Relaxed point defects in Hg2Ta2O7 (Fd-3m)

Each is one defect in a periodic cell, named by the atoms that it adds and removes. Nearby atoms may have rearranged, and its site needn't be the most stable one. Unless it was free, the lattice is the bulk crystal's, which may come from another functional.

One Hg vacancy (Hg15O56Ta16, charge -2), loosely relaxed in r2SCAN+rVV10:
87
Lattice="0 10.4494 0 -10.4494 0 0 0 0 10.4494" pbc="T T T"
Ta -10.448 0.001 0.001
Hg -2.628 2.632 0.002
Ta -5.222 5.225 0
Hg -7.817 7.821 0.001
Ta -2.604 7.845 0.023
O -6.54 3.911 0.625
O -1.296 9.152 0.71
O -7.196 1.293 1.293
O -3.94 1.336 1.344
O -0.71 1.296 1.299
O -9.158 3.254 1.293
O -3.921 4.534 1.304
O -9.113 6.509 1.343
O -5.915 6.53 1.302
O -1.88 6.527 1.302
O -3.92 8.568 1.302
O -9.151 9.738 1.299
O -1.304 3.919 1.876
O -6.528 9.148 1.876
Hg -2.629 0 2.628
Hg -5.269 2.608 2.606
Ta -0.022 2.607 2.601
Hg -7.841 5.179 2.606
Ta -2.629 5.223 2.63
Hg -10.448 7.82 2.629
Ta -5.227 7.821 2.628
Ta -7.843 10.43 2.603
O -3.892 6.557 3.21
O -9.159 1.291 3.257
O -6.712 3.737 3.733
O -6.54 0.625 3.911
O -1.301 1.881 3.921
O -9.825 3.908 3.911
O -3.218 3.894 3.892
O -1.307 5.911 3.922
O -6.556 7.231 3.891
O -8.567 9.148 3.922
O -4.538 9.141 3.923
O -1.339 9.11 3.934
O -3.92 1.304 4.539
O -9.145 6.529 4.539
Hg -10.448 0.003 5.22
Ta -5.222 0 5.224
Hg -7.839 2.61 5.179
Ta -2.627 2.631 5.221
Ta -10.448 5.226 5.225
Ta -7.819 7.823 5.222
Hg -2.608 7.842 5.273
O -1.306 3.923 5.912
O -6.525 9.142 5.911
O -9.11 1.339 6.513
O -5.912 1.303 6.53
O -1.881 1.306 6.531
O -9.144 4.537 6.529
O -0.625 6.542 6.54
O -9.143 8.567 6.531
O -3.906 9.824 6.541
O -3.895 3.217 6.554
O -7.232 6.553 6.553
O -3.735 6.714 6.715
O -6.56 3.888 7.24
O -1.288 9.161 7.195
Hg -7.815 0.002 7.817
Ta -2.602 0.025 7.845
Hg -10.446 2.634 7.818
Ta -5.221 2.63 7.817
Ta -7.817 5.229 7.818
Hg -2.604 5.274 7.841
Ta -10.425 7.846 7.844
Hg -5.175 7.845 7.842
O -3.919 1.304 8.575
O -9.145 6.53 8.574
O -6.526 1.879 9.15
O -8.57 3.922 9.148
O -4.535 3.921 9.145
O -1.336 3.941 9.104
O -6.526 5.914 9.144
O -6.508 9.114 9.104
O -1.297 0.71 9.155
O -1.288 7.194 9.159
O -9.738 9.151 9.155
O -3.253 9.159 9.158
O -9.152 1.296 9.743
O -3.908 6.54 9.824
Hg -5.223 0.002 10.446
Ta -7.843 2.608 10.422
Hg -10.448 5.226 10.446

One Ta vacancy (Hg16O56Ta15, charge -5), loosely relaxed in r2SCAN+rVV10:
87
Lattice="0 10.4494 0 -10.4494 0 0 0 0 10.4494" pbc="T T T"
Hg -5.22 0.001 0.001
Hg -10.448 5.225 0.001
Ta -5.225 5.227 0
Hg -7.908 7.911 0
Ta -2.528 7.92 0.068
O -6.543 3.911 0.64
O -1.409 9.032 1.055
O -7.232 1.249 1.247
O -9.205 3.212 1.24
O -4.064 1.301 1.299
O -3.942 4.513 1.322
O -9.149 6.381 1.3
O -5.94 6.515 1.32
O -1.986 6.451 1.282
O -3.992 8.467 1.288
O -1.033 1.403 1.407
O -9.039 9.415 1.407
O -1.284 3.991 1.985
O -6.451 9.172 1.989
Hg -2.539 0 2.543
Ta -0.064 2.526 2.526
Hg -10.446 7.907 2.544
Ta -7.92 10.386 2.528
Hg -5.299 2.579 2.582
Hg -7.87 5.147 2.581
Ta -2.618 5.223 2.617
Ta -5.225 7.832 2.618
O -9.195 1.254 3.218
O -3.923 6.526 3.349
O -6.541 0.645 3.911
O -9.805 3.909 3.905
O -6.558 3.891 3.887
O -3.352 3.919 3.922
O -1.326 5.933 3.941
O -6.529 7.099 3.923
O -4.516 9.12 3.948
O -1.284 1.986 3.989
O -8.463 9.166 3.991
O -1.296 9.154 4.073
O -3.934 1.315 4.511
O -9.134 6.517 4.509
Hg -7.868 2.579 5.146
Hg -10.448 0.001 5.226
Ta -5.225 0 5.227
Ta -2.616 2.616 5.223
Ta -10.448 5.224 5.223
Hg -5.224 5.225 5.225
Ta -7.833 7.833 5.224
Hg -2.578 7.87 5.304
O -1.316 3.931 5.937
O -6.52 9.134 5.942
O -9.151 1.297 6.378
O -5.933 1.324 6.512
O -1.987 1.28 6.453
O -3.92 3.35 6.525
O -9.124 4.513 6.506
O -7.101 6.528 6.525
O -0.646 6.539 6.542
O -9.169 8.462 6.454
O -3.91 9.805 6.548
O -3.89 6.559 6.562
O -6.526 3.922 7.1
O -1.253 9.196 7.234
Ta -5.222 2.62 7.833
Ta -7.831 5.225 7.832
Ta -2.525 0.066 7.922
Hg -10.444 2.544 7.907
Hg -2.576 5.302 7.869
Ta -10.385 7.919 7.92
Hg -5.145 7.872 7.869
Hg -7.903 10.448 7.906
O -3.989 1.287 8.465
O -9.171 6.451 8.461
O -1.4 1.041 9.034
O -9.408 9.038 9.037
O -4.511 3.947 9.124
O -6.512 5.941 9.127
O -6.448 1.988 9.17
O -8.464 3.992 9.163
O -1.297 4.069 9.152
O -1.245 7.238 9.208
O -6.376 9.152 9.152
O -3.207 9.211 9.214
O -9.029 1.408 9.401
O -3.908 6.548 9.81
Ta -7.918 2.529 10.384
Hg -2.534 2.537 10.448

One Ta vacancy (Hg16O56Ta15, charge -4, atomic moments summing to 0.9 μB), loosely relaxed in r2SCAN+rVV10:
87
Lattice="0 10.4494 0 -10.4494 0 0 0 0 10.4494" pbc="T T T"
Hg -5.22 0.002 0.001
Hg -10.448 5.224 0
Ta -5.227 5.228 0
Ta -2.553 7.893 0.057
O -6.547 3.909 0.643
O -1.406 9.028 1.085
O -7.247 1.238 1.231
O -9.217 3.197 1.221
O -4.067 1.305 1.307
O -3.936 4.525 1.315
O -9.148 6.375 1.308
O -5.933 6.524 1.313
O -1.971 6.465 1.291
O -3.976 8.48 1.298
O -1.044 1.39 1.407
O -9.044 9.398 1.41
O -1.288 3.988 1.981
O -6.45 9.172 1.985
Hg -2.547 0.004 2.55
Ta -0.072 2.517 2.525
Ta -7.924 10.379 2.531
Hg -5.298 2.573 2.593
Hg -7.878 5.148 2.591
Ta -2.617 5.221 2.625
Ta -5.225 7.833 2.626
Hg -10.44 7.905 2.551
O -9.198 1.251 3.209
O -3.925 6.524 3.347
O -6.544 0.639 3.908
O -9.812 3.904 3.9
O -6.561 3.889 3.878
O -3.349 3.92 3.922
O -1.324 5.934 3.941
O -6.528 7.102 3.924
O -1.288 1.978 3.989
O -4.517 9.122 3.951
O -8.47 9.164 3.992
O -1.3 9.151 4.06
O -3.931 1.311 4.508
O -9.138 6.522 4.503
Hg -7.871 2.578 5.143
Hg -10.448 0.002 5.225
Ta -5.224 0 5.229
Ta -2.616 2.616 5.224
Ta -10.448 5.222 5.221
Hg -5.224 5.225 5.225
Ta -7.832 7.833 5.225
Hg -2.578 7.871 5.304
O -1.314 3.929 5.939
O -6.523 9.136 5.947
O -9.147 1.301 6.387
O -5.935 1.321 6.513
O -1.978 1.284 6.453
O -3.923 3.347 6.522
O -9.128 4.514 6.505
O -7.104 6.525 6.522
O -0.64 6.544 6.546
O -9.166 8.47 6.454
O -3.888 6.562 6.572
O -3.905 9.812 6.555
O -6.527 3.922 7.102
O -1.251 9.198 7.241
Ta -5.221 2.618 7.825
Ta -7.833 5.226 7.825
Ta -2.517 0.075 7.921
Hg -10.447 2.549 7.901
Hg -2.571 5.298 7.856
Ta -10.378 7.924 7.917
Hg -5.147 7.879 7.857
Hg -7.904 10.443 7.902
O -3.984 1.292 8.471
O -9.17 6.452 8.466
O -1.386 1.053 9.033
O -9.394 9.046 9.037
O -4.523 3.943 9.129
O -1.303 4.074 9.144
O -6.519 5.934 9.132
O -6.369 9.148 9.144
O -6.46 1.975 9.162
O -8.475 3.979 9.155
O -1.234 7.254 9.226
O -3.188 9.226 9.236
O -9.026 1.407 9.374
O -3.905 6.552 9.809
Hg -2.539 2.541 10.446
Ta -7.893 2.552 10.394
Hg -7.904 7.906 10.448

One interstitial O atom (Hg16O57Ta16, charge -2), loosely relaxed in r2SCAN+rVV10:
89
Lattice="0 10.4494 0 -10.4494 0 0 0 0 10.4494" pbc="T T T"
Hg -0.009 5.225 0
Hg -7.82 7.871 0.002
Ta -10.388 0.017 0.056
Hg -5.242 0.072 0.056
Hg -2.666 2.655 0.058
Ta -2.601 7.805 0.06
O -1.219 9.079 0.808
O -6.265 3.675 1.058
O -7.227 1.33 1.236
O -3.916 4.618 1.237
O -3.816 1.219 1.297
O -9.136 3.385 1.274
O -9.091 6.497 1.258
O -5.976 6.542 1.275
O -0.626 1.278 1.407
O -1.866 6.504 1.387
O -3.869 8.483 1.411
O -9.086 9.729 1.365
O -1.316 3.862 1.984
O -6.454 9.174 1.981
Ta -7.765 0.055 2.575
Ta -10.379 2.632 2.629
Hg -7.806 5.217 2.626
Ta -2.645 5.172 2.579
Hg -10.417 7.832 2.581
Ta -5.225 7.787 2.632
Hg -2.545 10.402 2.595
Hg -5.223 2.629 2.672
O -8.998 1.412 3.3
O -4.007 6.402 3.295
O -6.298 0.719 3.842
O -3.313 3.708 3.852
O -9.748 3.994 3.901
O -6.596 7.157 3.896
O -1.164 1.925 4.01
O -1.417 5.849 3.98
O -4.522 9.011 4.023
O -1.298 9.156 3.959
O -8.463 9.261 3.957
O -6.604 4.016 4.113
O -9.274 6.674 4.451
O -3.639 1.042 4.817
Ta -2.533 2.599 5.245
Ta -10.432 5.261 5.236
Ta -7.86 7.843 5.232
Hg -2.551 7.775 5.194
Hg -10.373 10.406 5.196
Ta -5.195 10.391 5.246
Hg -7.828 2.634 5.292
Hg -5.222 5.233 5.288
O -1.272 3.926 5.91
O -6.544 9.146 5.896
O -8.99 1.163 6.416
O -3.756 6.384 6.409
O -5.858 1.302 6.51
O -3.889 3.255 6.514
O -9.088 4.682 6.483
O -7.278 6.505 6.483
O -0.662 6.547 6.57
O -9.154 8.518 6.562
O -1.747 1.42 6.759
O -4.035 9.603 6.77
O -6.522 3.936 7.175
O -1.316 9.155 7.183
Ta -5.209 2.618 7.813
Hg -0.073 2.57 7.811
Hg -5.148 7.937 7.811
Hg -7.831 0.049 7.886
Ta -2.588 -0.001 7.921
Ta -7.807 5.223 7.928
Hg -2.638 5.239 7.88
Ta -10.44 7.844 7.868
O -3.916 1.318 8.521
O -9.118 6.539 8.582
O -8.922 3.602 8.785
O -6.174 6.338 8.774
O -6.537 2 9.13
O -4.584 3.942 9.131
O -1.295 7.177 9.183
O -9.779 9.163 9.171
O -1.344 0.617 9.283
O -1.495 4.054 9.298
O -3.209 9.187 9.277
O -6.645 9.36 9.306
O -7.285 4.709 9.828
O -9.118 1.319 9.905
O -3.899 6.521 9.92
Ta -7.807 2.79 10.388
Ta -5.371 5.222 10.387

One interstitial O atom (Hg16O57Ta16, charge -1, atomic moments summing to 0.9 μB), loosely relaxed in r2SCAN+rVV10:
89
Lattice="0 10.4494 0 -10.4494 0 0 0 0 10.4494" pbc="T T T"
Hg -0.001 5.23 0.004
Hg -7.814 7.864 0.005
Ta -10.386 0.004 0.064
Hg -5.229 0.062 0.059
Hg -2.657 2.632 0.054
Ta -2.597 7.792 0.063
O -1.212 9.071 0.797
O -6.256 3.67 1.028
O -7.214 1.328 1.233
O -3.913 4.617 1.226
O -3.818 1.218 1.307
O -9.133 3.383 1.265
O -9.095 6.502 1.272
O -5.975 6.539 1.264
O -0.612 1.272 1.409
O -1.862 6.489 1.383
O -3.863 8.466 1.411
O -9.074 9.731 1.371
O -1.318 3.854 1.97
O -6.449 9.178 1.977
Ta -7.755 0.057 2.584
Ta -10.375 2.635 2.628
Hg -7.817 5.229 2.631
Ta -2.649 5.163 2.578
Hg -10.423 7.833 2.583
Ta -5.228 7.782 2.629
Hg -2.547 10.4 2.598
Hg -5.227 2.633 2.669
O -8.978 1.429 3.312
O -4.018 6.388 3.299
O -6.278 0.724 3.84
O -3.309 3.689 3.843
O -9.757 4.009 3.896
O -6.606 7.169 3.894
O -1.297 9.155 3.948
O -1.153 1.925 4.017
O -1.434 5.85 3.989
O -4.524 9.009 4.023
O -8.465 9.288 3.977
O -6.602 4.023 4.088
O -9.281 6.688 4.464
O -3.605 1.015 4.885
Ta -2.527 2.602 5.248
Ta -10.444 5.274 5.23
Hg -2.561 7.789 5.197
Ta -7.867 7.857 5.233
Hg -10.387 10.42 5.199
Hg -7.833 2.656 5.284
Hg -5.233 5.243 5.283
Ta -5.191 10.386 5.252
O -1.273 3.934 5.925
O -6.545 9.151 5.913
O -3.795 6.421 6.446
O -9.04 1.227 6.47
O -5.878 1.306 6.501
O -3.891 3.271 6.506
O -9.096 4.672 6.482
O -7.266 6.517 6.484
O -0.672 6.554 6.57
O -9.157 8.538 6.564
O -1.717 1.444 6.787
O -4.051 9.582 6.791
O -6.529 3.942 7.164
O -1.32 9.163 7.177
Ta -5.212 2.619 7.798
Hg -0.073 2.565 7.821
Hg -5.152 7.927 7.826
Hg -7.828 0.05 7.891
Ta -7.815 5.235 7.899
Hg -2.638 5.235 7.877
Ta -10.445 7.852 7.867
Ta -2.591 10.444 7.929
O -3.917 1.322 8.507
O -9.122 6.538 8.574
O -8.946 3.607 8.792
O -6.187 6.341 8.794
O -6.545 1.995 9.112
O -4.58 3.944 9.116
O -1.291 7.161 9.18
O -9.763 9.158 9.172
O -1.341 0.614 9.286
O -1.447 3.997 9.252
O -3.206 9.184 9.28
O -6.601 9.327 9.276
O -7.321 4.701 9.794
O -9.111 1.308 9.889
O -3.889 6.504 9.901
Ta -7.8 2.767 10.393
Ta -5.368 5.208 10.386

One interstitial Hg atom (Hg17O56Ta16, charge +2), loosely relaxed in r2SCAN+rVV10:
89
Lattice="0 10.4494 0 -10.4494 0 0 0 0 10.4494" pbc="T T T"
Ta -0.032 0.027 0.014
O -1.321 9.154 0.587
O -6.572 3.953 0.666
O -4.286 1.606 0.96
O -7.226 1.339 1.295
O -0.58 1.33 1.33
O -9.135 3.363 1.288
O -3.93 4.585 1.301
O -9.088 6.495 1.254
O -5.915 6.57 1.269
O -1.944 6.576 1.3
O -3.884 8.62 1.336
O -9.177 9.761 1.342
O -1.324 3.906 1.944
O -6.541 9.168 1.896
Hg -2.825 1.456 2.394
Ta -7.848 0.017 2.604
Ta -10.347 2.691 2.598
Hg -5.517 2.741 2.552
Ta -2.614 5.248 2.609
Hg -7.843 5.255 2.612
Ta -5.321 7.803 2.621
Hg -10.197 7.752 2.671
Hg -2.417 9.134 2.807
O -9.129 1.343 3.345
O -3.904 6.595 3.277
O -6.503 0.742 3.882
O -1.355 1.896 3.873
O -9.765 3.939 3.945
O -3.285 3.928 3.917
O -1.297 5.928 3.913
O -6.544 7.144 3.927
O -8.46 9.171 3.939
O -4.633 9.161 3.902
O -6.599 4.012 3.971
O -0.963 8.909 4.258
O -3.905 1.345 4.637
O -9.11 6.557 4.553
Ta -5.207 0.031 5.189
Hg -7.847 2.642 5.249
Hg -5.241 5.247 5.24
Ta -10.43 5.286 5.237
Hg -10.39 0.11 5.283
Ta -2.622 2.695 5.325
Ta -7.806 7.891 5.278
Hg -2.557 7.748 5.472
O -1.28 3.949 5.907
O -6.513 9.174 5.944
O -5.952 1.322 6.523
O -3.933 3.357 6.547
O -9.14 4.573 6.528
O -7.138 6.554 6.541
O -9.134 8.543 6.54
O -3.881 9.775 6.495
O -1.885 1.35 6.551
O -9.115 1.354 6.567
O -3.974 6.496 6.59
O -0.671 6.56 6.555
O -6.543 3.943 7.135
O -1.282 9.178 7.211
Hg -7.837 0.023 7.839
Ta -2.621 0.019 7.828
Hg -10.425 2.646 7.83
Ta -5.283 2.606 7.805
Ta -7.84 5.249 7.836
Hg -2.615 5.255 7.832
Hg -5.253 7.857 7.836
Ta -10.398 7.891 7.865
O -3.928 1.343 8.465
O -9.144 6.549 8.537
O -6.529 1.956 9.145
O -8.539 3.937 9.124
O -4.558 3.954 9.106
O -1.25 4.015 9.07
O -6.544 5.933 9.141
O -1.306 7.15 9.117
O -6.559 9.142 9.108
O -3.332 9.161 9.122
O -1.348 0.739 9.181
O -9.724 9.169 9.161
O -9.153 1.319 9.725
O -3.959 6.565 9.759
Hg -2.678 2.741 10.154
Ta -7.869 2.607 10.39
Ta -5.247 5.213 10.429
Hg -10.437 5.251 10.429
Ta -2.61 7.8 10.352
Hg -7.84 7.86 10.418
Hg -5.282 10.383 10.396

One interstitial Hg atom (Hg17O56Ta16, charge +3, atomic moments summing to 0.9 μB), loosely relaxed in r2SCAN+rVV10:
89
Lattice="0 10.4494 0 -10.4494 0 0 0 0 10.4494" pbc="T T T"
Ta -0.039 0.03 0.038
O -1.345 9.141 0.642
O -6.579 3.936 0.67
O -4.243 1.583 0.999
O -7.217 1.33 1.286
O -9.143 3.352 1.286
O -3.937 4.581 1.309
O -9.086 6.492 1.253
O -5.917 6.554 1.268
O -1.953 6.575 1.292
O -3.918 8.619 1.291
O -0.633 1.332 1.356
O -9.19 9.771 1.355
O -6.549 9.158 1.894
O -1.33 3.899 1.952
Hg -2.787 1.449 2.447
Ta -7.842 0.025 2.61
Ta -10.336 2.714 2.612
Hg -5.502 2.742 2.557
Ta -2.614 5.25 2.61
Hg -7.843 5.251 2.61
Ta -5.347 7.782 2.606
Hg -10.188 7.759 2.667
Hg -2.462 9.089 2.751
O -9.125 1.351 3.339
O -3.897 6.612 3.265
O -6.486 0.726 3.87
O -1.324 1.893 3.915
O -3.279 3.934 3.926
O -9.764 3.954 3.948
O -1.293 5.932 3.909
O -6.537 7.152 3.934
O -8.465 9.177 3.942
O -4.57 9.173 3.86
O -6.598 4.013 3.969
O -1.007 8.932 4.204
O -3.892 1.367 4.602
O -9.102 6.571 4.553
Ta -5.187 0.035 5.185
Hg -5.244 5.246 5.246
Ta -10.425 5.315 5.239
Hg -10.397 0.105 5.276
Hg -7.843 2.648 5.257
Ta -2.609 2.725 5.346
Ta -7.804 7.904 5.285
Hg -2.558 7.76 5.481
O -1.277 3.973 5.916
O -6.477 9.17 5.911
O -5.928 1.319 6.498
O -9.14 4.576 6.525
O -7.137 6.559 6.542
O -0.664 6.583 6.549
O -3.857 9.781 6.468
O -9.112 1.352 6.568
O -1.889 1.368 6.569
O -3.934 3.351 6.556
O -3.974 6.493 6.593
O -9.114 8.573 6.552
O -6.546 3.936 7.137
O -1.273 9.189 7.197
Hg -7.84 0.026 7.834
Ta -2.614 0.024 7.832
Ta -5.287 2.597 7.807
Hg -10.419 2.651 7.83
Ta -7.839 5.249 7.835
Hg -2.615 5.251 7.831
Hg -5.261 7.852 7.837
Ta -10.388 7.905 7.86
O -3.945 1.322 8.471
O -9.138 6.56 8.533
O -6.555 1.933 9.126
O -8.542 3.937 9.126
O -4.565 3.926 9.116
O -1.255 4.014 9.074
O -6.543 5.928 9.145
O -1.297 7.155 9.11
O -3.331 9.139 9.103
O -6.569 9.15 9.1
O -1.367 0.719 9.205
O -9.755 9.173 9.187
O -9.188 1.324 9.752
O -3.958 6.536 9.75
Hg -2.671 2.738 10.175
Ta -2.622 7.772 10.318
Ta -7.875 2.6 10.388
Ta -5.256 5.183 10.428
Hg -10.433 5.251 10.427
Hg -7.839 7.855 10.412
Hg -5.289 10.399 10.389

One interstitial Ta atom (Hg16O56Ta17, charge +5), loosely relaxed in r2SCAN+rVV10:
89
Lattice="0 10.4494 0 -10.4494 0 0 0 0 10.4494" pbc="T T T"
Ta -0.225 0.068 0.07
Ta -5.154 4.998 0.073
O -6.468 3.658 0.702
O -1.568 9.207 0.705
O -7.26 1.086 1.09
O -4.14 8.416 1.089
O -3.915 1.32 1.344
O -9.104 3.329 1.324
O -9.133 6.542 1.321
O -1.898 6.571 1.324
O -1.138 1.477 1.468
O -3.749 4.094 1.463
O -5.779 6.219 1.45
O -9.462 9.902 1.458
O -6.766 8.911 1.872
O -1.348 3.879 2.039
Ta -2.8 2.425 2.427
Ta -5.318 7.76 2.545
Ta -7.915 10.359 2.546
Hg -5.811 2.636 2.633
Hg -2.588 9.863 2.636
Ta -10.24 2.7 2.698
Hg -7.866 5.336 2.669
Ta -2.523 5.436 2.699
Hg -10.338 7.81 2.672
O -9.108 1.326 3.337
O -3.906 6.56 3.332
O -6.471 0.708 3.663
O -4.515 9.201 3.663
O -1.347 2.039 3.878
O -3.19 3.877 3.874
O -9.757 3.983 3.975
O -1.246 5.924 3.978
O -6.485 7.191 3.987
O -8.483 9.192 3.989
O -3.753 1.47 4.104
O -6.701 4.098 4.095
O -1.125 8.974 4.1
O -9.067 6.609 4.628
Ta -5.152 0.071 5
Hg -7.866 2.668 5.334
Ta -10.331 5.343 5.339
Hg -5.243 5.273 5.273
Hg -2.557 7.809 5.335
Ta -7.749 7.926 5.298
Hg -10.4 10.433 5.275
Ta -2.526 2.7 5.431
O -6.394 9.277 5.763
O -1.247 3.984 5.919
O -5.776 1.452 6.219
O -3.768 9.898 6.219
O -9.132 1.318 6.544
O -3.908 6.543 6.543
O -1.889 1.332 6.574
O -3.899 3.336 6.568
O -9.067 4.624 6.603
O -0.601 6.61 6.603
O -7.059 6.657 6.659
O -9.015 8.617 6.662
O -6.487 3.984 7.188
O -1.237 9.193 7.192
Ta -5.314 2.546 7.758
Hg -10.34 2.671 7.805
Hg -2.557 5.335 7.805
Hg -5.251 7.838 7.839
Hg -7.834 10.422 7.838
Ta -2.679 10.362 7.759
Ta -7.751 5.294 7.924
Ta -10.38 7.922 7.923
O -4.14 1.086 8.419
O -9.013 6.661 8.618
O -6.757 1.871 8.914
O -3.352 8.92 8.915
O -1.117 4.109 8.966
O -6.531 9.14 9.137
O -1.566 0.718 9.207
O -4.507 3.661 9.203
O -8.488 3.983 9.186
O -1.241 7.19 9.187
O -6.4 5.749 9.277
O -9.921 9.274 9.28
O -9.451 1.444 9.889
Hg -2.583 2.643 9.859
O -3.784 6.227 9.885
Ta -7.916 2.542 10.354
Hg -10.398 5.278 10.431
Hg -7.834 7.838 10.419
Ta -2.685 7.76 10.354
Hg -5.232 10.444 10.436

O in place of one Hg atom (Hg15O57Ta16, charge +2, atomic moments summing to 1.8 μB), loosely relaxed in r2SCAN+rVV10:
88
Lattice="0 10.4494 0 -10.4494 0 0 0 0 10.4494" pbc="T T T"
Ta -7.79 2.545 0.049
Ta -5.165 5.16 0.1
O -1.38 9.208 0.62
O -6.275 3.644 0.945
O -7.159 1.041 1.191
O -3.783 1.182 1.157
O -0.646 1.378 1.233
O -9.271 6.592 1.177
O -3.964 8.543 1.246
O -9.184 9.656 1.161
O -3.678 4.535 1.28
O -1.889 6.606 1.287
O -8.929 3.221 1.53
O -5.744 6.292 1.622
O -1.076 4.003 2.023
O -6.599 8.871 2.004
Hg -8.014 5.355 2.428
Hg -5.134 2.539 2.545
Hg -2.58 0.016 2.578
Ta -10.404 2.529 2.648
Ta -2.482 5.26 2.637
Ta -5.067 7.847 2.574
Hg -0.065 7.876 2.579
Ta -7.883 10.308 2.563
O -9.31 0.987 3.256
O -3.567 6.78 3.428
O -6.683 0.715 3.816
O -8.497 8.851 3.796
O -1.375 1.934 3.857
O -3.244 4.024 3.892
O -1.016 5.847 3.869
O -4.642 9.232 3.883
O -1.369 9.162 3.912
O -6.455 4.63 3.993
O -9.511 3.588 4.184
O -6.275 6.883 4.192
O -4.132 1.499 4.337
O -5.847 5.608 4.631
O -8.885 6.278 4.628
Ta -5.335 0.069 5.155
Ta -2.676 2.677 5.171
Hg -0.101 0.015 5.258
Hg -7.908 2.523 5.32
Ta -10.353 5.121 5.274
Hg -2.596 7.85 5.267
Ta -7.936 7.829 5.358
O -6.644 9.227 5.797
O -1.294 3.867 5.86
O -2.041 1.243 6.392
O -6.136 1.522 6.352
O -9.294 8.524 6.434
O -3.906 3.272 6.541
O -0.603 6.448 6.499
O -4.09 9.909 6.468
O -9.292 1.169 6.682
O -3.769 6.689 6.666
O -9.164 4.503 6.766
O -7.201 6.71 6.805
O -1.541 8.979 6.966
O -6.536 4.052 7.228
Ta -2.702 0.034 7.784
Ta -5.27 2.704 7.782
Hg -2.66 5.207 7.792
Hg -5.215 7.829 7.826
Ta -0.069 7.782 7.832
Hg -7.87 0.002 7.872
Hg -0.052 2.584 7.857
Ta -7.826 5.253 7.959
O -4.029 1.282 8.424
O -9.204 6.6 8.583
O -1.363 0.681 9.036
O -9.917 9.237 8.967
O -6.558 1.959 9.102
O -1.365 3.905 9.095
O -1.377 7.117 9.094
O -3.327 9.121 9.073
O -6.534 9.162 9.081
O -4.574 3.908 9.161
O -8.453 4.002 9.388
O -6.6 5.875 9.446
O -9.168 1.363 9.805
O -3.966 6.518 9.861
Hg -5.209 0.01 10.359
Ta -0.036 0.019 10.397
Hg -2.599 2.59 10.404
Hg -0.06 5.173 10.409
Ta -2.617 7.838 10.395
Hg -7.855 7.874 10.389

O in place of one Hg atom (Hg15O57Ta16, charge -2), loosely relaxed in r2SCAN+rVV10:
88
Lattice="0 10.4494 0 -10.4494 0 0 0 0 10.4494" pbc="T T T"
Hg -5.245 0.015 0.012
Hg -2.631 2.606 0.022
Hg -10.436 5.206 0.014
Hg -7.846 7.823 0.021
O -6.545 3.905 0.626
O -1.319 9.132 0.666
O -7.197 1.286 1.29
O -3.946 1.336 1.348
O -0.717 1.287 1.293
O -9.164 3.253 1.287
O -3.932 4.548 1.31
O -9.111 6.503 1.348
O -5.904 6.517 1.309
O -1.901 6.499 1.26
O -3.952 8.55 1.258
O -9.166 9.733 1.297
O -1.305 3.917 1.883
O -6.534 9.143 1.883
Hg -2.629 0.016 2.606
Hg -5.268 2.613 2.613
Ta -0.028 2.603 2.607
Hg -7.838 5.179 2.616
Ta -2.634 5.22 2.63
Hg -10.435 7.823 2.601
Ta -5.228 7.814 2.631
Ta -7.846 10.42 2.606
O -3.843 6.607 3.201
O -9.158 1.292 3.254
O -6.711 3.738 3.737
O -1.274 9.175 3.839
O -6.542 0.624 3.908
O -1.301 1.895 3.923
O -9.827 3.91 3.906
O -3.219 3.886 3.881
O -1.292 5.922 3.896
O -6.564 7.231 3.882
O -8.555 9.148 3.927
O -4.529 9.159 3.894
O -3.929 1.311 4.554
O -9.137 6.521 4.553
Hg -10.438 0.014 5.204
Hg -7.838 2.618 5.182
Ta -2.636 2.634 5.219
Ta -0.007 5.223 5.22
Ta -7.817 7.811 5.222
Hg -2.545 7.902 5.205
Ta -5.224 10.441 5.219
O -4.642 5.8 5.779
O -1.3 3.913 5.92
O -6.536 9.15 5.921
O -9.109 1.338 6.507
O -5.895 1.303 6.518
O -1.898 1.281 6.512
O -9.145 4.552 6.518
O -0.693 6.539 6.51
O -9.167 8.55 6.515
O -3.908 9.754 6.508
O -3.855 3.212 6.6
O -7.235 6.594 6.6
O -3.865 6.581 6.604
O -6.575 3.876 7.233
O -1.313 9.136 7.156
Hg -7.844 0.022 7.825
Ta -2.621 0.008 7.828
Hg -10.426 2.604 7.822
Ta -5.234 2.63 7.816
Ta -7.822 5.219 7.814
Ta -10.443 7.829 7.829
Hg -2.557 5.195 7.903
Hg -5.255 7.888 7.899
O -3.946 1.267 8.551
O -9.183 6.5 8.551
O -1.317 0.666 9.139
O -6.533 1.886 9.147
O -8.561 3.916 9.146
O -1.329 7.159 9.114
O -9.782 9.128 9.142
O -3.289 9.122 9.114
O -1.272 3.844 9.169
O -4.531 3.896 9.16
O -6.553 5.915 9.158
O -6.602 9.175 9.168
O -9.164 1.285 9.739
O -3.932 6.518 9.756
Ta -7.848 2.599 10.42
Ta -5.23 5.217 10.446
Ta -2.626 7.824 10.448
Ta -0.011 10.437 10.443
